Relaxed surfaces of Rb2MgO2 (P42/mbc)

Miller indices refer to the conventional cell with roughly a = 8.8 Å, c = 5.5 Å. A slab's termination, or an adsorbate's site, needn't be the most stable one. Unless it was free, the lattice is the bulk crystal's, which may come from another functional.

A (320) slab (16 Mg, 32 O and 32 Rb atoms), relaxed in r2SCAN with the first 57 atoms held:
80
Lattice="5.5249 0 0 0 31.1493 0 0 0 33.1295" pbc="T T F"
O 2.762 16.248 12.147
Rb 2.762 13.212 12.19
Rb 0 28.742 12.28
Rb 0 23.682 12.675
O 0 14.294 12.753
O 2.762 29.842 12.807
Mg 1.381 0 13.427
Mg 4.144 0 13.427
Mg 1.381 15.575 13.427
Mg 4.144 15.575 13.427
O 2.762 1.307 14.048
O 0 16.855 14.101
Rb 2.762 22.952 14.135
Rb 0 7.467 14.18
Rb 0 2.407 14.575
O 2.762 14.901 14.708
Rb 2.762 17.937 14.665
O 0 30.529 14.735
O 0 22.425 15.235
Rb 2.762 3.868 15.305
O 2.762 6.904 15.261
Rb 0 19.397 15.395
Rb 0 14.337 15.79
Rb 2.762 30.002 15.835
O 0 4.949 15.868
O 2.762 20.497 15.922
Mg 1.381 6.23 16.542
Mg 4.144 6.23 16.542
Mg 1.381 21.805 16.542
Mg 4.144 21.805 16.542
O 0 7.511 17.216
Rb 2.762 13.607 17.25
O 2.762 23.112 17.163
Rb 0 29.272 17.295
Rb 0 24.212 17.69
O 2.762 5.556 17.823
Rb 2.762 8.592 17.78
O 0 21.184 17.85
O 0 13.08 18.35
Rb 2.762 25.672 18.42
O 2.762 28.708 18.376
Rb 0 10.052 18.51
Rb 0 4.992 18.905
Rb 2.762 20.657 18.95
O 2.762 11.152 19.037
O 0 26.754 18.983
Mg 1.381 12.46 19.657
Mg 4.144 12.46 19.657
Mg 1.381 28.034 19.657
Mg 4.144 28.034 19.657
O 2.762 13.767 20.277
O 0 29.315 20.331
Rb 2.762 4.262 20.365
Rb 0 14.867 20.804
O 2.762 27.361 20.938
Rb 2.762 30.397 20.895
O 0 11.839 20.965
Rb 0 25.835 7.815
O 2.762 25.623 9.025
Rb 2.762 22.703 9.293
O 0 23.824 9.802
Mg 1.389 25.147 10.388
Mg 4.136 25.147 10.388
Rb 2.762 28.036 10.524
O 0 26.537 10.698
Rb 0 16.76 11.043
Rb 2.762 1.435 11.171
O 2.762 24.386 11.637
O 0 0.696 12.165
O 0 3.614 21.43
Rb 0 26.641 21.929
Rb 2.762 11.367 22.085
O 2.762 1.503 22.424
Rb 0 0.033 22.588
Mg 1.374 2.901 22.706
Mg 4.151 2.901 22.706
O 2.762 4.239 23.25
Rb 0 5.378 23.72
O 0 2.46 24.078
Rb 2.762 2.273 25.293
